Relaxed point defects in Sr3GeN3 (R-3)

Each is one defect in a periodic cell, named by the atoms that it adds and removes. Nearby atoms may have rearranged, and its site needn't be the most stable one. Unless it was free, the lattice is the bulk crystal's, which may come from another functional.

Ge in place of one Sr atom (Ge9N24Sr23, charge +4), loosely relaxed in r2SCAN:
56
Lattice="0 0 9.8018 -9.6764 -5.5867 3.2673 9.6764 -5.5867 3.2673" pbc="T T T"
N 1.217 -1.373 1.837
Sr -0.887 -2.414 3.115
Sr -3.285 -4.735 3.219
Sr 6.527 -4.8 3.263
Sr 2.251 -3.259 3.276
Ge 0.049 -5.6 4.447
Ge -9.667 -5.581 4.746
N -5.406 -4.567 4.652
N 4.243 -4.509 4.724
N -2.858 -2.659 4.751
N 7.899 -5.934 5.116
N -1.766 -5.717 5.122
N 0.339 -3.77 5.094
N 1.204 -6.881 5.195
Ge -4.786 -2.884 5.321
Ge -1.488 -3.86 5.909
Sr -0.845 -7.813 6.541
Sr -7.144 -5.126 6.518
Sr 2.437 -8.771 6.572
Sr 5.741 -6.086 6.585
Sr 2.503 -5.159 6.555
Sr 1.474 -1.946 6.606
Sr -3.853 -5.729 6.656
N -3.07 -7.975 7.928
N 3.798 -7.037 7.916
Ge -4.902 -2.83 7.896
N -6.113 -7.024 7.956
Ge 4.818 -2.84 8.101
Ge -4.858 -8.349 8.175
N -0.5 -1.556 8.197
N 0.58 -9.425 8.33
N 3.02 -3.18 8.329
N 6.051 -4.198 8.363
N -3.866 -4.197 8.677
Sr -2.366 -2.497 9.648
Sr -1.667 -9.211 9.774
Sr 1.595 -7.502 9.842
Sr -2.488 -5.994 9.822
Sr 4.027 -5.277 9.816
Sr -5.793 -5.181 9.814
Sr 0.819 -3.305 9.787
Sr 7.272 -6.33 9.903
N -0.603 -7.349 11.17
N 1.823 -5.253 11.178
N -1.178 -4.249 11.168
N -7.869 -5.086 11.289
N -4.281 -6.705 11.641
N 2.945 -8.709 11.662
N 5.424 -6.667 11.681
Ge 0.014 -5.618 11.741
Sr -2.335 -7.956 13.038
Sr 3.27 -6.477 13.039
Sr 0.867 -8.702 13.088
Sr -6.525 -6.426 13.082
N -1.226 -9.677 14.546
Ge 0.027 -10.996 14.951

Ge in place of one Sr atom (Ge9N24Sr23, charge +5, atomic moments summing to 0.7 μB), relaxed in r2SCAN:
56
Lattice="0 0 9.8018 -9.6764 -5.5867 3.2673 9.6764 -5.5867 3.2673" pbc="T T T"
N 1.215 -1.365 1.836
Sr -0.883 -2.421 3.105
Sr -3.315 -4.734 3.181
Sr 6.53 -4.796 3.269
Sr 2.255 -3.257 3.28
Ge 0.052 -5.599 4.477
N -5.406 -4.57 4.649
N 4.239 -4.51 4.738
N -2.846 -2.68 4.785
N 7.902 -5.927 5.13
N -1.774 -5.715 5.092
N 0.289 -3.765 5.103
N 1.203 -6.875 5.19
Ge -4.797 -2.895 5.333
Ge -1.545 -3.871 5.842
Sr -7.128 -5.125 6.533
Sr 2.437 -8.783 6.573
Sr -0.844 -7.839 6.551
Sr 5.746 -6.078 6.587
Sr -3.876 -5.767 6.646
Sr 2.526 -5.174 6.578
Sr 1.509 -1.946 6.599
N -3.069 -7.981 7.934
N 3.809 -7.045 7.916
N -6.109 -7.025 7.966
Ge 0.011 -11.16 8.079
Ge 4.819 -2.844 8.098
Ge -4.856 -8.353 8.191
N -0.498 -1.562 8.167
N 0.58 -9.421 8.33
N 3.024 -3.188 8.335
N 6.055 -4.2 8.367
N -3.842 -4.197 8.635
Sr -2.364 -2.477 9.641
Sr -1.681 -9.194 9.789
Sr 1.602 -7.512 9.849
Sr -2.492 -5.994 9.801
Sr 4.024 -5.272 9.825
Sr -5.779 -5.169 9.813
Sr 0.824 -3.281 9.778
Sr 7.255 -6.303 9.891
Ge 4.782 -8.409 11.151
N -0.597 -7.337 11.205
N 1.813 -5.241 11.21
N -1.191 -4.243 11.175
N -7.867 -5.094 11.294
N -4.278 -6.708 11.626
N 2.959 -8.708 11.664
N 5.428 -6.664 11.679
Ge 0.005 -5.602 11.707
Sr -2.341 -7.956 13.049
Sr 0.88 -8.693 13.083
Sr 3.286 -6.48 13.054
Sr -6.526 -6.431 13.083
N -1.219 -9.678 14.554
Ge 0.026 -11.008 14.887

Ge in place of one Sr atom (Ge9N24Sr23, charge -1, atomic moments summing to 0.3 μB), loosely relaxed in r2SCAN:
56
Lattice="0 0 9.8018 -9.6764 -5.5867 3.2673 9.6764 -5.5867 3.2673" pbc="T T T"
Ge -0.023 -0.058 1.283
N 1.182 -1.403 1.903
Sr -3.222 -4.717 3.301
Sr 6.417 -4.694 3.258
Sr 2.322 -3.188 3.339
Sr -0.944 -2.331 3.313
Ge -0.053 -5.626 4.533
N -3.168 -2.402 4.495
N -5.448 -4.526 4.645
N 4.201 -4.46 4.631
N -1.816 -6.143 4.918
N 1.213 -6.942 5.14
N 7.846 -5.932 5.112
N 0.464 -3.812 5.336
Sr -0.878 -7.913 6.467
Sr 5.634 -6.014 6.5
Sr -7.187 -5.161 6.483
Sr 2.379 -8.815 6.556
Sr -3.68 -5.658 6.62
Sr 2.404 -5.183 6.574
Sr 1.77 -1.857 6.561
Ge -0.763 -3.665 6.854
N -0.5 -1.918 7.766
N -3.019 -7.973 7.889
N -6.018 -6.941 7.866
N 3.559 -6.999 7.952
N 0.575 -9.468 8.312
N 6.033 -4.222 8.332
N 3.065 -3.134 8.417
Ge 4.807 -8.374 8.506
Ge -4.819 -8.305 8.463
Ge 0.031 -0.058 8.505
N -3.802 -4.1 8.681
Sr -1.594 -9.261 9.737
Sr 7.233 -6.271 9.745
Sr -2.328 -2.399 9.689
Sr 1.564 -7.481 9.837
Sr -2.406 -5.946 9.843
Sr -5.711 -5.118 9.778
Sr 4.022 -5.137 9.752
Sr 0.88 -3.279 9.839
Ge -4.826 -8.382 11.027
Ge 4.795 -8.357 11.131
N -0.584 -7.293 11.245
N -7.871 -5.257 11.225
N 1.831 -5.216 11.176
N -1.179 -4.171 11.237
N 2.966 -8.675 11.683
N -4.231 -6.663 11.67
N 5.427 -6.615 11.671
Ge 0.035 -5.541 11.813
Sr -2.412 -8.037 12.995
Sr 3.209 -6.433 13.02
Sr 0.83 -8.865 13.091
Sr -6.38 -6.495 13.07
N -1.221 -9.943 14.44

Ge in place of one N atom (Ge9N23Sr24, charge +1), loosely relaxed in r2SCAN:
56
Lattice="0 0 9.8018 -9.6764 -5.5867 3.2673 9.6764 -5.5867 3.2673" pbc="T T T"
Ge -0.139 -0.306 1.543
N 1.141 -1.598 1.907
Sr -3.293 -4.705 3.288
Sr 2.378 -3.276 3.344
Sr -0.915 -2.58 3.301
Sr 6.501 -4.736 3.358
Ge 0.008 -5.492 4.509
N -5.393 -4.52 4.644
N 4.263 -4.555 4.683
N -3.039 -2.429 4.743
N 1.214 -6.888 5.036
N -1.82 -5.78 5.089
N 7.745 -6.207 5.165
N 0.594 -3.798 5.224
Ge 4.824 -2.809 5.255
Sr 2.708 -8.642 6.271
Sr -0.967 -7.779 6.262
Sr -7.083 -5.192 6.542
Sr 2.438 -5.146 6.518
Sr -1.629 -3.653 6.537
Sr 5.684 -6.055 6.638
Sr -3.984 -6.033 6.558
Sr 1.623 -1.918 6.586
Ge -4.845 -2.798 7.819
N -3.086 -8.037 7.87
N -6.062 -7.022 7.917
N 3.67 -6.965 7.944
Ge 0.62 -9.34 8.123
N -0.579 -1.639 8.08
N -3.653 -4.198 8.395
N 6.018 -4.13 8.436
N 3.014 -3.107 8.427
Ge 4.83 -8.381 8.568
Sr -5.681 -5.167 9.747
Sr -1.793 -9.181 9.82
Sr -2.444 -6.023 9.806
Sr 4.002 -5.055 9.779
Sr 0.832 -3.301 9.836
Sr -2.429 -2.409 9.794
Sr 1.709 -7.376 9.913
Sr 7.161 -6.02 9.851
Ge -4.879 -8.335 11.079
N -7.878 -5.182 11.147
N -1.229 -4.246 11.122
N -0.609 -7.331 11.222
N 1.796 -5.235 11.206
N 3.056 -8.73 11.727
N -4.296 -6.609 11.687
N 5.442 -6.65 11.664
Ge -0.024 -5.576 11.788
Sr 0.856 -8.743 13.016
Sr -2.437 -7.902 13.002
Sr 3.282 -6.424 13.019
Sr -6.55 -6.395 13.064
N -1.22 -9.748 14.391
Ge 0.018 -11.053 14.885

Ge in place of one N atom (Ge9N23Sr24, charge -1), loosely relaxed in r2SCAN:
56
Lattice="0 0 9.8018 -9.6764 -5.5867 3.2673 9.6764 -5.5867 3.2673" pbc="T T T"
Ge -0.125 -0.214 1.222
N 1.159 -1.502 1.895
Sr -3.253 -4.677 3.266
Sr 6.481 -4.728 3.345
Sr 2.348 -3.262 3.328
Sr -0.884 -2.383 3.27
Ge 0 -5.515 4.501
N -5.398 -4.525 4.621
N 4.234 -4.551 4.693
N -3.057 -2.447 4.69
N 1.208 -6.916 5.027
N -1.828 -5.853 5.076
N 7.76 -6.1 5.154
N 0.594 -3.831 5.198
Ge -4.849 -2.802 5.295
Ge 4.817 -2.805 5.251
Sr -0.934 -7.838 6.292
Sr 2.628 -8.663 6.363
Sr -7.151 -5.251 6.513
Sr 2.402 -5.15 6.538
Sr -1.626 -3.663 6.486
Sr 5.671 -6.072 6.593
Sr -3.987 -6.019 6.564
Sr 1.577 -1.903 6.554
Ge -4.832 -2.802 7.841
N -0.628 -1.761 7.806
N -3.097 -8.029 7.865
N -6.052 -7.018 7.916
N 3.678 -6.948 7.964
Ge 0.61 -9.229 8.366
N -3.63 -4.204 8.41
N 6.016 -4.131 8.432
N 3.025 -3.119 8.413
Ge -0.044 -0.06 8.488
Sr -2.382 -2.372 9.73
Sr -1.796 -9.244 9.826
Sr -2.384 -6.023 9.815
Sr 7.207 -6.019 9.816
Sr -5.673 -5.177 9.778
Sr 4.01 -5.057 9.777
Sr 0.845 -3.241 9.827
Sr 1.743 -7.354 10.042
Ge -4.865 -8.34 11.072
N -1.215 -4.174 11.132
N -7.915 -5.27 11.184
N 1.802 -5.149 11.243
N -0.609 -7.271 11.305
N -4.266 -6.616 11.68
N 5.441 -6.637 11.655
N 3.096 -8.728 11.808
Ge -0.029 -5.519 11.823
Sr 0.837 -8.895 13.042
Sr -2.405 -7.919 13.028
Sr -6.524 -6.402 13.034
Sr 3.274 -6.445 13.061
N -1.231 -9.824 14.434

Ge in place of one N atom (Ge9N23Sr24, charge +2, atomic moments summing to 0.6 μB), relaxed in r2SCAN:
56
Lattice="0 0 9.8018 -9.6764 -5.5867 3.2673 9.6764 -5.5867 3.2673" pbc="T T T"
Ge -0.15 -0.333 1.542
N 1.157 -1.573 1.908
Sr -3.322 -4.708 3.304
Sr 6.481 -4.738 3.341
Sr 2.385 -3.276 3.346
Sr -0.928 -2.595 3.31
Ge 0.009 -5.503 4.506
N -5.487 -4.502 4.648
N 4.272 -4.539 4.682
N -3.07 -2.448 4.73
N 1.209 -6.891 5.051
N -1.814 -5.816 5.085
N 7.746 -6.184 5.157
N 0.59 -3.805 5.209
Ge 4.851 -2.806 5.261
Sr 2.716 -8.597 6.207
Sr -0.946 -7.771 6.303
Sr 2.445 -5.132 6.518
Sr -1.633 -3.659 6.529
Sr -3.981 -6.046 6.557
Sr 5.668 -6.049 6.627
Sr -7.092 -5.214 6.602
Sr 1.63 -1.928 6.579
N -3.043 -8.041 7.885
N -6.035 -7.018 7.923
N 3.655 -6.952 7.932
Ge 0.659 -9.365 8.115
N -0.582 -1.647 8.073
N -3.657 -4.2 8.38
N 6.032 -4.131 8.424
N 3.02 -3.107 8.413
Ge 4.797 -8.37 8.565
Sr -2.457 -6.012 9.813
Sr 7.146 -6.024 9.849
Sr -5.669 -5.168 9.766
Sr 4.004 -5.034 9.769
Sr 0.837 -3.306 9.829
Sr -2.439 -2.415 9.785
Sr -1.787 -9.199 9.854
Sr 1.751 -7.365 9.937
Ge 4.826 -8.383 11.091
Ge -4.87 -8.334 11.077
N -7.885 -5.179 11.148
N -1.23 -4.243 11.136
N -0.597 -7.327 11.185
N 1.801 -5.222 11.216
N 3.059 -8.729 11.749
N -4.289 -6.613 11.695
N 5.434 -6.648 11.663
Ge -0.021 -5.578 11.781
Sr 0.853 -8.728 13.01
Sr -2.425 -7.9 13.005
Sr 3.283 -6.42 13.032
Sr -6.544 -6.411 13.052
N -1.224 -9.745 14.419
Ge 0.012 -11.065 14.836

N in place of one Sr atom (Ge8N25Sr23, charge +1, atomic moments summing to 1.3 μB), loosely relaxed in r2SCAN:
56
Lattice="0 0 9.8018 -9.6764 -5.5867 3.2673 9.6764 -5.5867 3.2673" pbc="T T T"
Ge -0.032 -0.028 1.589
N 1.168 -1.39 1.895
Sr 6.423 -4.725 3.229
Sr -1.033 -2.458 3.204
Sr -3.299 -4.793 3.329
Sr 2.392 -3.167 3.299
N -3.252 -2.465 4.383
Ge -0.158 -5.788 4.461
N 4.184 -4.473 4.625
N -5.519 -4.546 4.666
N -1.874 -6.159 4.988
N 7.848 -5.936 5.111
N 1.174 -6.908 5.169
N 0.576 -3.724 5.177
N -0.253 -2.82 5.561
Sr 5.614 -6.011 6.525
Sr 2.435 -5.158 6.542
Sr -7.138 -5.128 6.548
Sr -2.275 -1.353 6.533
Sr 2.341 -8.814 6.579
Sr -0.905 -7.902 6.557
Sr -3.799 -5.775 6.621
Sr 1.728 -1.839 6.743
Ge 4.787 -2.819 7.783
N -3.068 -7.992 7.926
N 3.516 -6.989 7.935
N -6.06 -6.942 7.914
N 6.004 -4.22 8.296
N 0.544 -9.462 8.373
N -0.443 -1.643 8.36
Ge 4.754 -8.388 8.46
Ge -4.869 -8.327 8.497
N 3.021 -3.192 8.471
N -3.751 -4.148 8.576
Sr -1.729 -9.223 9.793
Sr 4.13 -5.202 9.769
Sr -5.704 -5.097 9.801
Sr -2.402 -2.428 9.822
Sr 1.608 -7.493 9.863
Sr -2.518 -6.016 9.88
Sr 0.855 -3.303 9.865
Ge 4.795 -8.384 11.124
N -0.623 -7.362 11.225
N 1.788 -5.28 11.234
N -1.212 -4.265 11.184
N -7.868 -5.126 11.284
N 2.973 -8.721 11.688
N -4.304 -6.692 11.698
N 5.433 -6.677 11.709
Ge -0.016 -5.612 11.762
Sr -2.484 -8.119 13.032
Sr 3.243 -6.43 13.031
Sr 0.829 -8.73 13.083
Sr -6.438 -6.495 13.107
N -1.191 -9.74 14.582
Ge 0.014 -11.072 14.909

N in place of one Sr atom (Ge8N25Sr23, charge +3, atomic moments summing to 1.2 μB), loosely relaxed in r2SCAN:
56
Lattice="0 0 9.8018 -9.6764 -5.5867 3.2673 9.6764 -5.5867 3.2673" pbc="T T T"
Ge -0.029 -0.031 1.599
N 1.164 -1.401 1.908
Sr 6.529 -4.805 3.169
Sr -1.074 -2.439 3.206
Sr -3.32 -4.784 3.303
Sr 2.227 -3.227 3.308
N -3.264 -2.482 4.378
Ge -0.132 -5.768 4.48
N -5.526 -4.564 4.68
N 4.217 -4.441 4.654
N -1.865 -6.16 4.956
N 7.852 -5.926 5.125
N 1.185 -6.911 5.166
N 0.556 -3.829 5.29
N -0.232 -2.85 5.515
Sr -0.875 -7.887 6.548
Sr 5.612 -6.019 6.517
Sr 2.336 -8.794 6.571
Sr -3.721 -5.64 6.564
Sr 2.438 -5.18 6.575
Sr -7.143 -5.138 6.571
Sr -2.244 -1.529 6.552
Sr 1.697 -1.815 6.718
N -3.057 -7.946 7.949
N 3.523 -6.996 7.941
N -6.093 -6.967 8.02
Ge 4.755 -2.8 8.069
Ge -4.842 -8.301 8.158
N 5.968 -4.157 8.231
N 0.554 -9.475 8.374
N 2.991 -3.194 8.406
N -0.445 -1.626 8.388
Ge 4.746 -8.396 8.458
N -3.729 -4.133 8.575
Sr -1.718 -9.218 9.792
Sr 1.582 -7.502 9.848
Sr 4.121 -5.294 9.804
Sr -5.702 -5.066 9.821
Sr -2.493 -6 9.854
Sr 0.829 -3.315 9.854
Sr -2.405 -2.43 9.857
Ge 4.796 -8.387 11.125
N -0.621 -7.352 11.229
N -1.201 -4.262 11.189
N 1.816 -5.266 11.25
N -7.882 -5.123 11.283
N -4.357 -6.663 11.618
N 2.985 -8.709 11.676
N 5.442 -6.677 11.698
Ge -0.005 -5.608 11.763
Sr -2.384 -8.094 13.044
Sr 0.87 -8.734 13.074
Sr 3.271 -6.453 13.053
Sr -6.56 -6.425 13.142
N -1.184 -9.706 14.578
Ge 0.001 -11.055 14.896

N in place of one Sr atom (Ge8N25Sr23, charge -1, atomic moments summing to 1.3 μB), loosely relaxed in r2SCAN:
56
Lattice="0 0 9.8018 -9.6764 -5.5867 3.2673 9.6764 -5.5867 3.2673" pbc="T T T"
N 1.14 -1.342 1.863
Sr -1.091 -2.239 3.058
Sr 6.382 -4.72 3.239
Sr -3.225 -4.754 3.377
Sr 2.247 -3.135 3.379
N -3.226 -2.413 4.424
Ge -0.124 -5.837 4.539
N 4.156 -4.482 4.637
N -5.474 -4.548 4.688
N -1.86 -6.205 5.029
N 7.816 -5.807 5.092
N 0.109 -2.868 5.066
N 1.178 -7.025 5.194
N 0.595 -3.983 5.417
Sr -0.922 -8.034 6.514
Sr 5.603 -5.983 6.53
Sr -7.212 -5.165 6.528
Sr 2.339 -8.858 6.631
Sr -3.806 -5.788 6.637
Sr 2.448 -5.217 6.587
Sr 1.606 -1.84 6.801
Ge -0.021 -11.086 7.829
Ge 4.794 -2.816 7.79
N -3.073 -7.995 7.927
N -6.057 -6.955 7.912
N 3.527 -7.011 7.968
N -0.48 -1.709 8.184
N 5.991 -4.233 8.332
N 0.574 -9.398 8.53
Ge 4.792 -8.382 8.502
Ge -4.879 -8.335 8.494
N 3.033 -3.185 8.481
N -3.769 -4.169 8.598
Sr -2.381 -2.426 9.694
Sr -1.665 -9.237 9.772
Sr 7.405 -6.536 9.802
Sr 4.068 -5.19 9.787
Sr -5.73 -5.13 9.805
Sr 1.586 -7.497 9.894
Sr -2.512 -6.011 9.905
Sr 0.855 -3.262 9.87
Ge 4.793 -8.402 11.112
N -1.215 -4.227 11.202
N -0.625 -7.315 11.272
N -7.864 -5.179 11.263
N 1.784 -5.237 11.259
N 2.98 -8.712 11.702
N -4.274 -6.689 11.707
N 5.415 -6.672 11.686
Ge -0.017 -5.577 11.808
Sr -2.459 -8.118 13.025
Sr 0.832 -8.872 13.116
Sr -6.414 -6.489 13.109
Sr 3.201 -6.446 13.053
N -1.235 -9.856 14.401
Ge -0.004 -11.113 15.147

N in place of one Sr atom (Ge8N25Sr23, charge -3), loosely relaxed in r2SCAN:
56
Lattice="0 0 9.8018 -9.6764 -5.5867 3.2673 9.6764 -5.5867 3.2673" pbc="T T T"
N 1.157 -1.32 1.909
Sr -0.962 -2.307 3.198
Sr -3.28 -4.729 3.308
Sr 6.462 -4.687 3.256
Sr 2.228 -3.164 3.316
Ge -0.098 -5.689 4.499
N 4.229 -4.46 4.539
N -3.182 -2.408 4.456
N -5.473 -4.544 4.67
N -1.868 -6.148 4.918
N 1.191 -6.997 5.081
N 7.838 -5.89 5.141
N 0.521 -4.009 5.422
Sr -0.865 -7.827 6.512
Sr 5.66 -5.992 6.528
Sr -7.231 -5.158 6.528
Sr 2.521 -5.185 6.505
Sr 2.338 -8.822 6.604
Sr -3.734 -5.698 6.611
Sr 1.408 -1.903 6.628
N 0.335 -4.132 6.788
Ge 4.812 -2.787 7.771
Ge -0.016 -11.11 7.85
N -3.037 -7.954 7.904
N -6.049 -6.97 7.853
N 3.563 -6.998 7.987
N -0.587 -1.584 8.16
N 6.012 -4.211 8.339
Ge -4.848 -8.323 8.442
N 3.056 -3.142 8.418
N 0.569 -9.381 8.479
Ge 4.809 -8.381 8.504
N -3.811 -4.145 8.643
Sr 0.668 -3.621 9.272
Sr -2.373 -2.388 9.732
Sr -1.608 -9.241 9.787
Sr 1.578 -7.484 9.848
Sr 7.322 -6.36 9.821
Sr -5.803 -5.179 9.779
Sr 4.014 -5.116 9.771
Sr -2.511 -5.983 9.867
Ge 4.796 -8.368 11.131
N 1.787 -5.214 11.149
N -0.625 -7.273 11.213
N -1.231 -4.188 11.175
N -7.892 -5.154 11.266
N 2.976 -8.675 11.681
N -4.292 -6.645 11.666
N 5.416 -6.619 11.672
Ge -0.005 -5.525 11.774
Sr -2.437 -8.035 13.012
Sr 3.194 -6.417 12.998
Sr 0.806 -8.854 13.081
Sr -6.55 -6.55 13.066
N -1.24 -9.723 14.487
Ge -0.024 -11.044 15.155

N in place of one Sr atom (Ge8N25Sr23, charge -5), loosely relaxed in r2SCAN:
56
Lattice="0 0 9.8018 -9.6764 -5.5867 3.2673 9.6764 -5.5867 3.2673" pbc="T T T"
N 1.178 -1.344 1.92
Sr -0.943 -2.387 3.24
Sr -3.362 -4.784 3.301
Sr 6.46 -4.626 3.288
Sr 2.31 -3.202 3.279
Ge -0.012 -5.576 4.404
N -5.597 -4.42 4.42
N 4.216 -4.523 4.544
Ge 9.65 -5.587 4.58
N -3.153 -2.424 4.556
N -1.807 -5.957 4.867
N 1.197 -6.99 4.989
N 0.52 -3.815 5.035
N 7.824 -5.939 5.15
Ge 4.777 -2.795 5.223
Sr 2.181 -8.813 6.534
Sr 5.525 -5.967 6.519
Sr -6.959 -5.128 6.457
Sr 1.526 -1.959 6.54
Sr -1.003 -7.537 6.622
Sr -1.682 -4.054 6.609
Sr 2.033 -5.258 6.654
Ge 4.754 -2.839 7.778
N 3.54 -6.97 7.895
N -0.662 -1.744 7.902
N -3.075 -8.121 8.041
N -6.202 -7.055 8.045
N -0.107 -5.626 8.098
N 0.535 -9.461 8.448
Ge 4.741 -8.376 8.436
N 5.967 -4.232 8.411
N 2.962 -3.192 8.409
N -3.68 -4.03 8.562
Sr 1.28 -7.314 9.62
Sr -2.279 -5.925 9.566
Sr 0.675 -3.618 9.577
Sr -5.641 -5.202 9.726
Sr -1.666 -9.269 9.788
Sr 7.163 -6.135 9.801
Sr 3.909 -5.187 9.753
Sr -2.375 -2.31 9.775
Ge 4.797 -8.364 11.085
N -7.942 -5.264 11.156
N 1.77 -5.254 11.196
N -0.675 -7.362 11.281
N -1.278 -4.188 11.26
N 5.382 -6.582 11.62
N 3.015 -8.742 11.69
N -4.363 -6.708 11.688
Ge -0.052 -5.594 11.801
Ge 9.607 -5.6 11.77
Sr 0.821 -8.84 13.034
Sr -2.459 -7.959 13.037
Sr -6.588 -6.528 13.003
Sr 3.178 -6.438 12.999
N -1.267 -9.835 14.39

N in place of one Sr atom (Ge8N25Sr23, charge +2, atomic moments summing to 0.6 μB), loosely relaxed in r2SCAN:
56
Lattice="0 0 9.8018 -9.6764 -5.5867 3.2673 9.6764 -5.5867 3.2673" pbc="T T T"
Ge -0.028 -0.031 1.535
N 1.17 -1.398 1.901
Sr 6.53 -4.803 3.159
Sr -1.05 -2.423 3.224
Sr -3.302 -4.776 3.314
Sr 2.227 -3.228 3.333
N -3.303 -2.472 4.331
Ge -0.114 -5.698 4.528
N 4.227 -4.456 4.644
N -5.539 -4.562 4.681
N -1.868 -6.138 4.973
N 7.848 -5.915 5.114
N 1.195 -6.908 5.182
N 0.582 -3.857 5.252
N -0.275 -2.882 5.5
Sr -0.87 -7.867 6.544
Sr 5.606 -6 6.508
Sr -2.204 -1.68 6.54
Sr 2.328 -8.786 6.563
Sr -3.757 -5.653 6.565
Sr 2.423 -5.152 6.577
Sr -7.175 -5.143 6.564
Sr 1.635 -1.839 6.687
N 3.503 -6.991 7.947
N -3.049 -7.948 7.951
N -6.072 -6.968 7.996
Ge 4.757 -2.789 8.076
Ge -4.833 -8.315 8.154
N 5.975 -4.142 8.229
N 0.556 -9.468 8.383
Ge 4.732 -8.39 8.448
N 2.995 -3.187 8.42
N -0.442 -1.631 8.392
N -3.721 -4.126 8.566
Sr -1.694 -9.239 9.793
Sr 4.146 -5.304 9.794
Sr -5.703 -5.086 9.815
Sr 1.594 -7.488 9.863
Sr -2.479 -6.003 9.852
Sr 0.837 -3.324 9.873
Sr -2.408 -2.427 9.875
Ge 4.789 -8.383 11.131
N -0.616 -7.352 11.207
N -1.196 -4.266 11.196
N 1.818 -5.264 11.256
N -7.873 -5.12 11.272
N -4.348 -6.65 11.624
N 2.982 -8.723 11.685
N 5.43 -6.68 11.721
Ge -0.004 -5.615 11.801
Sr -2.365 -8.069 13.043
Sr 3.245 -6.451 13.047
Sr 0.854 -8.717 13.098
Sr -6.565 -6.417 13.122
N -1.177 -9.698 14.585
Ge 0.009 -11.053 14.931

N in place of one Sr atom (Ge8N25Sr23, charge +4, atomic moments summing to 0.6 μB), loosely relaxed in r2SCAN:
56
Lattice="0 0 9.8018 -9.6764 -5.5867 3.2673 9.6764 -5.5867 3.2673" pbc="T T T"
Ge -0.025 -0.021 1.61
N 1.162 -1.399 1.905
Sr 6.516 -4.811 3.179
Sr -1.074 -2.44 3.205
Sr -3.326 -4.779 3.287
Sr 2.246 -3.23 3.291
N -3.251 -2.48 4.38
Ge -0.133 -5.746 4.559
N -5.52 -4.559 4.678
N 4.213 -4.439 4.661
N -1.861 -6.162 4.933
N 1.195 -6.895 5.141
N 7.858 -5.925 5.131
N 0.526 -3.843 5.282
N -0.242 -2.887 5.535
Sr 5.616 -6.027 6.512
Sr -2.268 -1.453 6.547
Sr 2.35 -8.801 6.571
Sr -0.885 -7.931 6.559
Sr -3.705 -5.625 6.562
Sr 2.467 -5.18 6.599
Sr -7.133 -5.147 6.57
Sr 1.726 -1.796 6.714
N -3.053 -7.943 7.95
N 3.526 -6.997 7.942
N -6.09 -6.968 8.017
Ge 4.752 -2.811 8.072
Ge -4.84 -8.299 8.152
N 5.965 -4.17 8.24
N 0.556 -9.462 8.382
N 2.984 -3.2 8.407
N -0.446 -1.639 8.354
Ge 4.758 -8.396 8.459
N -3.738 -4.142 8.582
Sr -1.722 -9.216 9.798
Sr 1.608 -7.521 9.838
Sr -2.536 -6.01 9.841
Sr 4.121 -5.299 9.805
Sr -5.714 -5.055 9.821
Sr 0.834 -3.276 9.845
Sr -2.409 -2.431 9.831
Ge 4.798 -8.389 11.128
N -1.217 -4.264 11.198
N -0.613 -7.336 11.273
N 1.798 -5.256 11.278
N -7.883 -5.129 11.29
N -4.359 -6.676 11.612
N 2.981 -8.706 11.671
N 5.44 -6.677 11.696
Ge -0.011 -5.596 11.671
Sr 0.873 -8.736 13.077
Sr -2.395 -8.099 13.053
Sr 3.27 -6.462 13.058
Sr -6.541 -6.422 13.147
N -1.189 -9.724 14.574
Ge 0.002 -11.067 14.895

N in place of one Sr atom (Ge8N25Sr23, charge -2, atomic moments summing to 0.6 μB), loosely relaxed in r2SCAN:
56
Lattice="0 0 9.8018 -9.6764 -5.5867 3.2673 9.6764 -5.5867 3.2673" pbc="T T T"
N 1.159 -1.367 1.87
Sr -1.032 -2.289 3.129
Sr 6.439 -4.743 3.2
Sr -3.248 -4.763 3.356
Sr 2.299 -3.14 3.373
N -3.304 -2.43 4.314
Ge -0.11 -5.699 4.583
N 4.195 -4.476 4.607
N -5.519 -4.542 4.684
N -1.862 -6.137 5.047
N 7.835 -5.845 5.101
N 1.192 -6.964 5.193
N 0.595 -3.851 5.255
N -0.261 -2.83 5.361
Sr -0.917 -7.967 6.505
Sr 5.618 -5.961 6.497
Sr -7.235 -5.171 6.535
Sr 2.429 -5.166 6.547
Sr -2.135 -1.325 6.472
Sr 2.307 -8.833 6.625
Sr -3.819 -5.781 6.625
Sr 1.558 -1.855 6.745
Ge -0.007 -11.108 7.84
Ge -4.87 -2.815 7.847
Ge 4.78 -2.806 7.778
N -3.053 -7.992 7.919
N -6.032 -6.951 7.899
N 3.493 -6.988 7.961
N 5.993 -4.199 8.291
N -0.459 -1.721 8.31
N 0.582 -9.408 8.535
Ge 4.757 -8.372 8.461
Ge -4.856 -8.333 8.483
N 3.028 -3.193 8.475
N -3.745 -4.168 8.584
Sr -1.639 -9.257 9.783
Sr 4.137 -5.21 9.76
Sr -5.738 -5.143 9.798
Sr -2.387 -2.428 9.787
Sr 1.585 -7.487 9.899
Sr -2.497 -6.02 9.898
Sr 0.871 -3.298 9.893
N -7.864 -5.178 11.242
N -1.212 -4.244 11.205
N -0.633 -7.324 11.254
N 1.798 -5.256 11.288
N 2.994 -8.722 11.693
N -4.292 -6.677 11.691
N 5.434 -6.69 11.695
Ge -0.019 -5.594 11.85
Sr -2.451 -8.125 13.022
Sr 3.227 -6.456 13.049
Sr 0.83 -8.841 13.124
Sr -6.456 -6.484 13.084
N -1.208 -9.815 14.447
Ge 0.007 -11.103 15.161
